Relaxed surfaces of Sr3SiO5 (P4/ncc)

Miller indices refer to the conventional cell with roughly a = 6.9 Å, c = 10.7 Å. A slab's termination, or an adsorbate's site, needn't be the most stable one. Unless it was free, the lattice is the bulk crystal's, which may come from another functional.

A (101) slab (40 O, 8 Si and 24 Sr atoms), relaxed in r2SCAN+rVV10 with the first 30 atoms held:
72
Lattice="6.8812 0 0 0 12.7927 0 0 0 26.9689" pbc="T T F"
Sr 5.609 2.433 11.657
O 0.735 6.802 11.67
Sr 2.168 8.829 11.657
O 4.507 0.227 11.949
Sr 3.441 5.335 11.999
Si 0 5.39 12.034
Si 3.441 11.786 12.034
O 1.066 4.156 12.119
Sr 0 11.841 12.069
Sr 2.168 1.951 12.412
Sr 5.609 8.347 12.412
O 4.176 10.374 12.398
O 2.374 12.229 13.189
O 3.441 7.433 13.338
O 4.176 3.274 13.501
O 6.146 5.655 13.468
O 0 1.495 13.631
O 1.066 9.493 13.78
Sr 4.713 0.582 14.557
Sr 1.272 6.978 14.557
O 6.146 11.347 14.571
O 2.374 4.773 14.85
Si 3.441 3.539 14.935
Si 0 9.935 14.935
Sr 3.441 9.881 14.9
Sr 0 3.594 14.97
O 5.815 8.702 15.02
Sr 1.272 0.1 15.312
O 2.705 2.127 15.299
Sr 4.713 6.496 15.312
O 0.029 5.109 8.125
O 4.873 7.88 8.208
O 1.422 0.484 8.282
Sr 4.86 4.342 8.635
Sr 1.229 10.771 8.828
O 6.019 2.07 8.886
O 2.396 8.614 8.94
Sr 0.242 7.142 9.029
O 2.99 5.948 9.137
Si 3.597 7.461 9.124
O 6 12.206 9.14
Si 0.085 0.77 9.17
Sr 3.698 0.807 9.291
Sr 1.296 3.752 9.393
Sr 4.791 10.058 9.577
O 3.419 2.872 10.336
O 2.787 11.506 10.546
O 4.153 7.785 10.644
O 6.876 9.748 10.627
O 0.63 1.026 10.709
O 5.769 4.935 10.927
O 4.552 3.994 16.042
O 6.169 1.144 16.325
O 2.811 7.903 16.26
O 3.445 11.973 16.342
O 0.653 10.215 16.423
O 0.021 6.057 16.633
Sr 5.53 11.664 17.392
Sr 2.145 5.176 17.576
Sr 6.624 8.122 17.678
Si 6.725 1.467 17.845
O 0.451 2.981 17.832
Si 3.356 8.159 17.799
O 4.322 9.515 17.829
Sr 3.199 1.787 17.94
O 1.045 0.314 18.029
O 4.303 6.859 18.083
Sr 2.211 10.95 18.141
Sr 5.462 4.586 18.334
O 2.019 8.444 18.687
O 5.449 1.049 18.761
O 3.412 3.82 18.844

A (100) slab (40 O, 8 Si and 24 Sr atoms), relaxed in r2SCAN+rVV10 with the first 28 atoms held:
72
Lattice="6.8812 0 0 0 10.7843 0 0 0 28.2667" pbc="T T F"
O 2.374 0.994 11.678
O 4.507 6.387 11.678
Si 3.441 0 12.413
Sr 0 0.065 12.413
O 0 2.968 12.413
Si 3.441 5.392 12.413
Sr 0 5.457 12.413
O 0 8.36 12.413
O 4.507 0.994 13.148
O 2.374 6.387 13.148
O 4.176 4.398 13.479
O 2.705 9.79 13.479
Sr 2.168 2.696 13.685
Sr 4.713 8.088 13.685
Sr 5.609 2.696 14.581
Sr 1.272 8.088 14.581
O 0.735 0.994 14.787
O 6.146 6.387 14.787
O 1.066 4.398 15.118
O 5.815 9.79 15.118
Si 0 0 15.854
O 3.441 2.424 15.854
Sr 3.441 5.327 15.854
Si 0 5.392 15.854
O 3.441 7.816 15.854
Sr 3.441 10.719 15.854
O 5.815 4.398 16.589
O 1.066 9.79 16.589
Sr 5.607 2.347 7.765
Sr 1.274 7.74 7.765
O 1.401 5.179 8.04
O 5.48 10.572 8.04
O 1.018 0.975 8.148
O 5.863 6.367 8.148
Si 6.819 0.043 8.933
Si 0.062 5.435 8.933
O 3.697 2.447 8.995
O 3.184 7.839 8.995
Sr 3.638 5.375 9.057
Sr 3.244 10.767 9.057
O 6.213 4.058 9.431
O 0.668 9.45 9.431
Sr 1.399 2.699 10.115
Sr 5.482 8.091 10.115
O 6.335 0.981 10.191
O 0.546 6.373 10.191
Sr 4.834 2.688 11.168
Sr 2.047 8.08 11.168
O 2.756 4.407 11.31
O 4.125 9.799 11.31
O 6.197 0.985 16.957
O 0.684 6.378 16.957
Sr 1.393 2.704 17.099
Sr 5.488 8.096 17.099
O 2.894 4.411 18.076
O 3.987 9.803 18.076
Sr 4.84 2.693 18.152
Sr 2.041 8.085 18.152
O 2.772 1.334 18.836
O 4.109 6.726 18.836
Sr 0.197 0.017 19.209
Sr 6.684 5.41 19.209
O 0.257 2.945 19.272
Si 3.379 5.349 19.334
O 6.624 8.338 19.272
Si 3.503 10.741 19.334
O 4.459 4.417 20.119
O 2.423 9.809 20.119
O 4.842 0.213 20.227
O 2.039 5.605 20.227
Sr 2.166 3.045 20.502
Sr 4.715 8.437 20.502

A (111) slab (60 O, 12 Si and 36 Sr atoms), relaxed in r2SCAN+rVV10 with the first 52 atoms held:
108
Lattice="9.7315 0 0 4.8658 11.8312 0 0 0 30.21" pbc="T T F"
O 2.433 4.619 11.89
O 9.966 2.343 12.135
O 9.966 8.211 12.24
O 8.458 0.103 12.265
Sr 4.866 4.11 12.356
O 6.14 11.741 12.692
Si 4.866 0.913 12.887
Si 9.732 0.913 12.887
Sr 7.299 6.769 12.861
Sr 12.164 6.888 12.914
O 3.592 1.915 13.083
Sr 4.866 9.546 13.419
O 6.14 1.723 13.51
O 9.497 5.445 13.535
O 9.497 11.314 13.64
O 7.299 9.038 13.884
Sr 1.799 3.37 13.996
Sr 7.932 3.37 13.996
O 12.164 9.534 14.108
O 4.632 7.258 14.353
O 9.497 1.295 14.458
O 6.14 5.018 14.483
Sr 9.732 9.025 14.574
O 3.592 4.825 14.909
Si 4.866 5.828 15.105
Si 9.732 5.828 15.105
Sr 7.299 11.684 15.078
Sr 12.164 11.803 15.132
O 11.005 6.83 15.301
Sr 4.866 2.63 15.636
O 8.458 6.638 15.727
O 5.1 10.36 15.753
O 9.966 4.397 15.857
O 2.433 2.122 16.102
Sr 6.665 8.285 16.214
Sr 12.798 8.285 16.214
O 7.299 2.618 16.326
O 5.1 0.342 16.57
O 5.1 6.21 16.675
O 8.458 9.933 16.7
Sr 9.732 2.109 16.791
O 11.005 9.74 17.127
Sr 2.433 4.768 17.296
Sr 7.299 4.887 17.349
Si 4.866 10.743 17.323
Si 9.732 10.743 17.323
O 13.323 11.746 17.518
Sr 9.732 7.545 17.854
O 6.14 11.553 17.945
O 4.632 3.444 17.97
O 4.632 9.312 18.075
O 12.164 7.037 18.32
O 5.09 4.534 7.965
O 5.402 1.762 8.276
O 2.952 3.081 8.647
Si 4.593 3.126 8.591
Sr 12.09 8.87 8.9
Sr 9.406 11.49 8.887
O 4.479 7.663 9.126
O 12.287 11.1 9.522
Sr 3.147 5.389 9.568
Sr 6.556 5.501 9.577
O 7.237 11.628 9.82
O 9.771 9.213 9.862
O 10.981 6.855 10.097
O 4.937 3.372 10.221
Sr 4.974 11.028 10.153
Sr 6.924 1.768 10.424
O 8.402 6.863 10.57
Si 9.741 7.777 10.655
Si 4.761 7.893 10.706
Sr 2.584 1.959 10.784
O 5.953 8.91 11.109
Sr 9.741 4.7 11.248
O 5.022 0.5 11.308
O 13.149 8.605 11.327
O 5.026 6.407 11.354
O 7.398 4.133 11.512
Sr 7.92 10.197 11.738
Sr 11.497 10.339 11.858
Sr 3.101 1.317 18.352
Sr 6.677 1.458 18.472
O 7.2 7.522 18.698
O 1.449 3.05 18.883
O 9.571 5.249 18.856
O 9.575 11.156 18.902
Sr 4.856 6.955 18.962
O 8.644 2.745 19.101
Sr 12.013 9.697 19.426
Si 9.836 3.763 19.504
Si 4.857 3.879 19.555
O 6.195 4.793 19.64
Sr 7.674 9.888 19.786
O 9.66 8.283 19.989
Sr 9.623 0.628 20.057
O 3.617 4.8 20.113
O 4.827 2.442 20.349
O 7.36 0.028 20.39
Sr 8.042 6.154 20.633
Sr 11.45 6.266 20.642
O 2.31 0.555 20.688
O 10.119 3.993 21.084
Sr 5.191 0.165 21.323
Sr 2.508 2.785 21.31
Si 10.005 8.529 21.619
O 11.646 8.575 21.563
O 9.195 9.893 21.934
O 9.508 7.122 22.245

A (114) slab (100 O, 20 Si and 60 Sr atoms), relaxed in r2SCAN+rVV10 with the first 64 atoms held:
180
Lattice="9.7315 0 0 0 22.2511 0 0 0 27.8075" pbc="T T F"
O 9.497 11.079 11.798
O 5.1 22.205 11.798
O 6.14 10.17 12.302
O 8.458 21.295 12.302
Sr 4.866 2.346 12.418
O 9.497 5.859 12.417
Sr 0 13.472 12.418
O 5.1 16.985 12.417
O 2.433 1.66 12.487
O 3.592 9.76 12.529
O 2.433 12.786 12.487
O 1.274 20.886 12.529
Sr 7.299 7.323 12.668
Sr 7.299 18.449 12.668
Sr 2.433 7.386 12.782
Sr 2.433 18.512 12.782
O 6.14 4.95 12.92
O 8.458 16.075 12.92
Sr 0 1.238 13.032
O 7.299 1.924 12.962
O 0.234 8.851 13.033
Sr 4.866 12.364 13.032
O 7.299 13.049 12.962
O 4.632 19.976 13.033
O 3.592 4.54 13.147
O 1.274 15.666 13.147
O 0.234 3.631 13.651
O 4.632 14.756 13.651
Si 0 5.227 13.904
Si 4.866 5.227 13.904
Sr 1.799 10.79 13.904
Sr 7.932 10.79 13.904
Si 0 16.352 13.904
Si 4.866 16.352 13.904
Sr 3.066 21.915 13.904
Sr 6.665 21.915 13.904
O 4.632 6.823 14.156
O 0.234 17.949 14.156
O 1.274 5.913 14.66
O 3.592 17.039 14.66
O 4.632 1.603 14.775
O 7.299 8.53 14.845
Sr 4.866 9.216 14.776
O 0.234 12.729 14.775
O 7.299 19.655 14.845
Sr 0 20.341 14.776
O 8.458 5.504 14.887
O 6.14 16.63 14.887
Sr 2.433 3.067 15.026
Sr 2.433 14.193 15.026
Sr 7.299 3.13 15.14
Sr 7.299 14.256 15.14
O 1.274 0.693 15.279
O 2.433 8.793 15.321
O 3.592 11.819 15.279
O 2.433 19.919 15.321
O 5.1 4.594 15.391
Sr 0 8.107 15.39
O 9.497 15.72 15.391
Sr 4.866 19.233 15.39
O 8.458 0.284 15.506
O 6.14 11.41 15.506
O 9.497 10.5 16.01
O 5.1 21.626 16.01
Sr 0.192 22.245 7.718
O 2.33 21.094 7.773
Sr 4.74 21.481 7.803
O 5.013 3.973 8.136
O 7.164 21.309 8.148
Sr 7.353 4.227 8.184
O 9.528 15.057 8.152
Sr 7.185 15.301 8.196
O 8.491 2.062 8.333
O 6.186 13.119 8.421
O 1.344 1.92 8.715
O 3.443 13.117 8.83
O 4.796 1.242 8.886
O 9.619 12.303 8.991
Si 4.877 2.814 9.244
Si 9.726 2.587 9.262
Si 4.885 13.59 9.272
Si 9.649 13.89 9.253
Sr 7.893 19.453 9.317
O 9.628 4.233 9.426
Sr 3.02 8.311 9.438
Sr 6.692 8.452 9.389
Sr 1.857 19.44 9.362
O 4.999 15.264 9.489
O 7.184 6.215 9.616
O 7.344 17.194 9.77
O 4.693 9.961 9.984
O 0.198 21.279 10.024
Sr 7.231 0.607 10.142
Sr 0.003 6.544 10.12
Sr 4.864 17.595 10.102
O 6.269 3.032 10.173
Sr 2.086 11.855 10.206
Sr 2.638 0.59 10.286
O 3.725 3.17 10.334
Sr 7.368 11.97 10.321
O 1.106 14.247 10.325
O 8.316 14.21 10.254
O 3.725 20.377 10.429
O 2.479 6.335 10.512
O 1.235 9.152 10.529
Sr 4.844 5.433 10.581
Sr 0.022 16.528 10.573
O 2.443 17.418 10.554
O 9.484 2.09 10.812
O 8.443 8.72 10.841
O 5.176 13.118 10.843
O 6.197 19.828 10.9
O 9.535 19.039 11.213
O 5.121 7.863 11.28
Sr 3.07 14.958 11.384
Sr 1.801 3.843 11.467
Si 9.72 9.494 11.536
Si 4.912 20.598 11.535
Si 9.73 20.643 11.537
Si 4.869 9.502 11.552
Sr 7.962 3.815 11.672
Sr 6.598 15.019 11.656
Sr 6.636 6.638 16.136
Sr 7.999 17.686 16.151
Si 4.877 0.959 16.272
Si 9.728 0.952 16.256
Sr 3.065 6.611 16.341
Si 4.867 12.062 16.271
Si 9.686 12.107 16.272
Sr 1.796 17.747 16.423
O 9.477 2.591 16.527
O 5.062 13.666 16.594
O 8.4 12.876 16.907
O 6.155 1.733 16.967
O 5.113 8.363 16.996
O 9.421 19.587 16.964
Sr 0.022 5.021 17.226
Sr 4.844 16.177 17.234
O 3.631 1.301 17.278
O 2.387 4.118 17.296
O 2.423 15.287 17.254
O 1.141 12.328 17.378
O 1.141 7.284 17.473
Sr 2.228 9.863 17.521
O 3.76 18.457 17.482
Sr 7.229 20.734 17.487
O 8.328 7.422 17.634
O 6.281 18.494 17.553
Sr 2.78 20.85 17.602
Sr 4.862 3.909 17.687
Sr 7.366 9.847 17.666
Sr 0.002 15.109 17.705
O 0.173 0.493 17.824
O 4.668 11.426 17.784
O 7.253 15.511 18.038
O 7.414 4.238 18.191
O 9.598 17.44 18.318
Sr 7.905 2.002 18.419
Sr 1.846 2.143 18.37
O 4.969 6.22 18.382
Sr 3.009 13.265 18.446
Si 4.871 7.867 18.545
Sr 6.704 13.252 18.49
Si 9.712 19.115 18.536
Si 9.72 7.64 18.564
Si 4.948 18.815 18.555
O 4.979 20.402 18.816
O 0.07 9.211 18.922
O 1.423 19.587 18.977
O 3.522 8.534 19.093
O 8.411 19.585 19.386
O 6.106 8.392 19.474
Sr 7.245 6.227 19.623
Sr 7.412 17.404 19.611
O 9.584 6.481 19.672
O 7.434 11.396 19.659
O 5.07 17.648 19.655
Sr 0.126 11.223 20.005
O 2.536 11.611 20.035
Sr 4.674 10.46 20.089

A (213) slab (100 O, 20 Si and 60 Sr atoms), relaxed in r2SCAN+rVV10 with the first 86 atoms held:
180
Lattice="14.526 0 0 3.2598 15.0377 0 0 0 29.1618" pbc="T T F"
O 13.678 7.871 11.986
O 14.374 11.316 12.044
O 0.628 2.828 12.111
Sr 3.951 7.598 12.115
Sr 11.214 7.598 12.115
O 11.436 10.116 12.066
O 15.851 6.273 12.168
O 14.688 13.873 12.318
O 12.125 2.28 12.376
O 16.164 8.829 12.443
O 4.577 10.029 12.42
Sr 4.799 12.547 12.371
Sr 12.062 12.547 12.371
O 4.862 2.734 12.488
O 16.861 12.274 12.5
O 9.598 12.729 12.612
Sr 2.745 4.301 12.675
Sr 10.008 4.301 12.675
O 7.111 13.789 12.656
Sr 6.328 4.926 12.785
O 8.588 8.746 12.78
Si 8.006 12.434 12.828
Si 15.269 12.434 12.828
Sr 13.688 4.905 12.87
O 4.173 14.84 13.235
O 11.84 14.752 13.589
Si 4.747 2.12 13.996
Si 12.01 2.12 13.996
O 4.165 5.808 14.044
Sr 6.425 9.628 14.039
Sr 13.591 9.649 13.954
Sr 2.745 10.254 14.149
Sr 10.008 10.254 14.149
O 5.642 0.765 14.168
O 3.155 1.826 14.212
O 10.418 2.28 14.324
O 7.891 11.82 14.336
O 8.176 4.525 14.404
O 11.115 5.725 14.381
O 15.154 12.274 14.449
O 12.591 0.682 14.506
Sr 0.691 2.007 14.453
Sr 7.954 2.007 14.453
Sr 1.539 6.956 14.709
Sr 8.802 6.956 14.709
O 11.428 8.282 14.656
O 12.125 11.726 14.713
O 12.905 3.238 14.78
O 1.317 4.438 14.758
O 13.601 6.683 14.838
O 4.862 12.181 14.826
O 6.338 7.138 14.95
O 3.852 8.198 14.993
Sr 10.008 13.747 15.013
Sr 17.271 13.747 15.013
O 5.328 3.155 15.118
Sr 6.328 14.372 15.123
Si 4.747 6.843 15.165
Si 12.01 6.843 15.165
Sr 13.688 14.352 15.208
O 15.439 9.249 15.573
O 8.58 9.161 15.927
Sr 10.331 4.058 16.292
Si 4.747 11.566 16.334
Si 12.01 11.566 16.334
O 0.905 0.217 16.382
Sr 3.165 4.037 16.377
Sr 6.748 4.663 16.486
Sr 14.011 4.663 16.486
O 5.642 10.212 16.506
O 3.155 11.272 16.549
O 7.855 0.134 16.719
O 4.632 6.229 16.674
O 10.418 11.727 16.662
O 8.176 13.972 16.742
O 11.894 6.683 16.786
O 12.591 10.128 16.844
Sr 7.954 11.454 16.791
Sr 15.217 11.454 16.791
Sr 5.543 1.365 17.047
Sr 12.806 1.365 17.047
O 8.168 2.69 16.994
O 8.865 6.135 17.051
O 12.905 12.685 17.118
O 15.843 13.884 17.095
O 10.342 1.092 17.176
O 5.079 13.311 7.9
O 12.012 13.729 7.959
Sr 9.076 0.936 8.592
Sr 14.709 13.329 8.678
O 14.931 11.078 8.998
Sr 7.161 13.807 9.034
Si 4.206 13.07 9.213
O 9.566 13.088 9.293
Si 11.211 13.222 9.274
O 17.1 13.264 9.34
Sr 2.128 5.673 9.523
O 11.212 0.641 9.593
Sr 6.494 6.379 9.563
O 7.135 1.907 9.671
Sr 13.259 6.353 9.717
O 14.397 1.845 9.818
O 4.482 11.515 9.786
O 11.743 11.771 9.803
Sr 12.056 2.808 10.01
Sr 4.825 2.864 9.956
O 9.492 3.148 10.039
O 14.496 4.471 9.998
O 15.383 7.718 10.017
O 8.173 8.416 10.128
O 4.401 0.674 10.176
O 2.307 3.32 10.206
O 4.279 5.971 10.295
Sr 13.348 10.129 10.255
O 6.965 4.353 10.415
Sr 16.725 10.885 10.393
O 4.854 14.026 10.413
Si 0.689 3.038 10.482
Si 7.941 3.03 10.53
Sr 6.017 9.974 10.536
O 11.655 14.318 10.465
Sr 9.641 10.831 10.601
O 11.901 5.43 11.209
Sr 16.954 14.95 11.27
Sr 6.327 0.12 11.542
Si 8.044 7.76 11.632
Sr 2.583 0.732 11.735
O 6.4 7.498 11.748
Si 15.273 7.73 11.655
O 7.448 11.368 11.713
Sr 10.002 0.681 11.826
O 8.821 6.364 11.889
O 8.021 2.602 12.107
O 1.473 6.361 17.055
O 0.672 2.599 17.273
Sr 14.017 8.282 17.336
O 3.094 1.465 17.414
Sr 6.911 8.231 17.427
O 5.305 12.633 17.448
Si 1.449 1.203 17.529
Si 8.746 1.233 17.507
Sr 3.166 8.843 17.62
Sr 10.326 9.05 17.892
O 12.118 3.533 17.953
Si 1.552 5.934 18.632
Sr 3.112 13.169 18.561
Sr 6.737 14.026 18.626
O 2.528 4.61 18.747
Si 8.804 5.925 18.679
O 15.624 9.683 18.697
O 7.9 9.974 18.749
Sr 10.554 13.116 18.768
O 5.214 2.992 18.867
Sr 13.931 13.871 18.907
O 1.32 0.547 19.033
O 7.186 5.643 18.956
O 5.092 8.289 18.986
O 8.636 1.245 19.144
O 14.528 5.815 19.123
O 9.523 4.492 19.164
Sr 4.668 6.1 19.206
Sr 11.963 6.155 19.152
O 9.623 7.119 19.344
Sr 10.76 2.61 19.445
O 15.536 12.23 19.359
O 8.271 12.486 19.375
O 2.358 7.056 19.491
Sr 3 2.584 19.598
Sr 7.365 3.29 19.639
O 12.807 8.322 19.569
O 10.179 10.737 19.821
Si 16.068 10.779 19.888
O 3.187 10.913 19.869
Si 8.547 10.93 19.949
Sr 5.592 10.194 20.128
O 12.348 12.923 20.164
Sr 12.57 10.672 20.484
Sr 14.943 8.027 20.57
O 15.267 10.272 21.203
O 7.674 10.69 21.262

A (111) slab (60 O, 12 Si and 36 Sr atoms), relaxed in r2SCAN+rVV10:
108
Lattice="9.7315 0 0 4.8658 11.8312 0 0 0 28.7592" pbc="T T F"
O 9.835 8.198 7.625
Si 9.704 9.688 8.022
Sr 2.524 3.76 8.234
Sr 4.93 6.495 8.334
O 8.335 10.416 8.328
O 10.147 2.47 8.403
O 11.002 10.518 8.387
O 2.498 6.029 8.702
Sr 1.725 0.272 8.957
Sr 7.929 0.35 9.009
O 4.881 4.218 9.104
Sr 9.581 6.284 9.086
O 7.156 6.749 9.061
O 4.828 10.419 9.31
O 3.653 1.876 9.454
O 6.248 1.927 9.925
Si 4.898 2.818 9.962
Si 9.821 2.911 9.951
Sr 6.969 8.916 10.02
Sr 12.321 8.882 10.026
O 8.74 4.093 10.198
Sr 9.692 11.582 10.452
O 1.481 3.55 10.576
O 4.638 7.463 10.582
O 9.425 1.519 10.719
Sr 6.736 5.227 10.954
Sr 3.049 5.399 11.131
O 9.409 9.146 11.1
O 12.121 11.107 11.096
O 7.235 11.46 11.151
O 10.904 6.966 11.353
O 4.653 3.324 11.515
Sr 4.837 11.066 11.695
O 8.389 6.804 12.012
Si 9.672 7.806 12.013
Sr 7.273 1.823 12.223
Sr 2.496 1.912 12.201
Si 4.833 7.804 12.176
O 6.062 8.841 12.433
Sr 9.754 4.64 12.629
O 13.241 8.59 12.73
O 4.925 0.487 12.794
O 5.075 6.372 12.898
O 7.317 4.142 13.169
Sr 7.949 10.223 13.256
Sr 11.507 10.304 13.341
O 2.413 4.675 13.418
O 9.978 2.337 13.606
O 9.963 8.298 13.558
Sr 4.86 4.117 13.845
O 8.471 0.1 13.897
O 6.173 11.727 14.134
Sr 7.312 6.725 14.286
Si 4.801 0.904 14.367
Si 9.796 0.921 14.392
Sr 12.152 6.932 14.473
O 3.558 1.93 14.625
O 6.127 1.725 14.862
Sr 4.872 9.539 14.914
O 9.5 5.359 15.201
O 9.485 11.32 15.153
O 7.318 8.982 15.342
Sr 7.956 3.352 15.418
Sr 1.783 3.434 15.503
O 12.146 9.515 15.59
O 4.657 7.285 15.861
O 9.672 1.338 15.965
O 6.223 5.067 16.029
Sr 9.709 9.016 16.13
O 3.67 4.816 16.326
Sr 7.325 0.002 16.536
Si 4.898 5.852 16.583
Sr 7.235 11.745 16.558
Si 9.791 5.851 16.746
O 11.074 6.853 16.747
Sr 4.895 2.591 17.064
O 5.079 10.332 17.244
O 8.559 6.691 17.406
O 2.496 2.197 17.608
Sr 6.682 8.257 17.628
O 7.342 2.55 17.663
O 10.055 4.511 17.659
Sr 12.727 8.43 17.806
O 5.172 0.307 18.04
O 5.093 6.194 18.177
O 8.25 10.106 18.183
Sr 9.771 2.074 18.308
O 10.723 9.564 18.561
Sr 2.763 4.74 18.739
Sr 7.142 4.774 18.733
Si 9.642 10.746 18.808
Si 4.834 10.839 18.797
O 13.215 11.73 18.835
O 6.079 11.781 19.305
O 4.903 3.238 19.449
Sr 6.668 1.476 19.75
O 12.307 6.907 19.698
Sr 9.882 7.372 19.673
O 4.85 9.439 19.656
Sr 3.141 1.554 19.802
O 7.234 7.628 20.057
O 8.461 3.138 20.372
O 1.396 3.24 20.431
Sr 4.802 7.162 20.425
O 9.316 11.187 20.356
Sr 7.207 9.897 20.526
Si 9.76 3.969 20.738
O 9.628 5.459 21.134

A (112) slab (60 O, 12 Si and 36 Sr atoms), relaxed in r2SCAN+rVV10 with the first 44 atoms held:
108
Lattice="9.7315 0 0 0 14.526 0 0 0 26.3244" pbc="T T F"
Sr 2.433 6.328 11.312
Sr 7.299 13.591 11.312
Sr 3.066 2.745 11.356
Sr 6.665 2.745 11.356
Sr 7.299 6.425 11.4
Sr 3.066 10.008 11.356
Sr 6.665 10.008 11.356
Sr 2.433 13.688 11.4
O 4.632 4.862 11.55
O 5.1 12.125 11.55
O 1.274 4.165 12.322
O 8.458 11.428 12.322
Sr 0 1.539 12.692
O 8.458 3.852 12.67
Sr 0 8.802 12.692
O 1.274 11.115 12.67
O 9.497 6.338 12.883
O 0.234 13.601 12.883
O 7.299 0.913 12.98
O 2.433 8.176 12.98
Si 0 4.747 13.162
Si 4.866 4.747 13.162
Si 0 12.01 13.162
Si 4.866 12.01 13.162
O 2.433 1.317 13.344
O 7.299 8.58 13.344
O 5.1 3.155 13.442
O 4.632 10.418 13.442
Sr 4.866 0.691 13.632
Sr 4.866 7.954 13.632
O 6.14 5.642 13.655
O 3.592 12.905 13.655
O 3.592 5.328 14.002
O 6.14 12.591 14.002
O 0.234 4.632 14.774
O 9.497 11.894 14.774
Sr 7.299 3.068 14.925
Sr 2.433 10.331 14.925
Sr 2.433 3.165 15.012
Sr 1.799 6.748 14.968
Sr 7.932 6.748 14.968
Sr 7.299 10.428 15.012
Sr 1.799 14.011 14.968
Sr 7.932 14.011 14.968
O 0.212 0.829 7.812
Sr 7.877 13.662 7.804
Sr 2.521 2.266 8.029
Sr 1.83 13.381 8.012
O 9.629 8.869 8.131
Sr 7.301 9.139 8.078
O 3.83 14.424 8.359
O 7.401 11.569 8.722
O 6.142 7.243 8.912
O 4.803 2.281 9.03
Sr 5.001 4.959 9.109
Sr 4.891 12.012 9.131
O 6.262 14.397 9.184
O 3.574 7.134 9.342
O 4.974 9.619 9.25
Si 4.869 0.7 9.384
O 2.298 3.978 9.359
Si 0.087 0.735 9.467
Si 4.884 7.994 9.628
Si 0.048 8.169 9.589
O 2.406 11.947 9.637
O 9.467 13.635 9.639
O 0.136 6.591 9.845
Sr 9.568 4.253 9.891
O 7.2 4.525 9.931
Sr 0.013 11.077 9.927
O 1.602 0.986 10.019
O 8.771 1.657 10.241
O 8.378 8.752 10.361
O 1.172 8.97 10.463
O 4.517 0.573 10.982
O 5.138 8.06 11.263
O 9.459 1.433 15.061
O 0.349 8.92 15.343
O 3.694 0.524 15.862
O 6.219 0.741 15.963
O 5.826 7.836 16.084
O 3.264 8.508 16.306
O 7.398 4.969 16.393
Sr 5.029 5.241 16.433
Sr 4.853 12.942 16.398
O 4.73 2.903 16.479
Si 4.818 1.324 16.736
Si 9.713 1.499 16.696
O 5.131 10.384 16.685
O 2.46 12.072 16.687
Si 4.779 8.759 16.858
Si 9.729 8.794 16.94
O 1.292 2.359 16.982
O 2.568 5.516 16.965
O 8.336 9.622 17.14
O 9.623 14.4 17.074
Sr 9.596 4.534 17.215
Sr 9.706 12.007 17.194
O 0.062 7.213 17.295
O 8.455 2.25 17.412
O 7.196 12.45 17.602
O 1.036 9.596 17.965
Sr 7.296 0.355 18.247
O 4.968 0.625 18.193
Sr 2.345 7.227 18.295
Sr 3.035 10.639 18.312
O 4.654 8.664 18.512
Sr 6.72 10.357 18.521
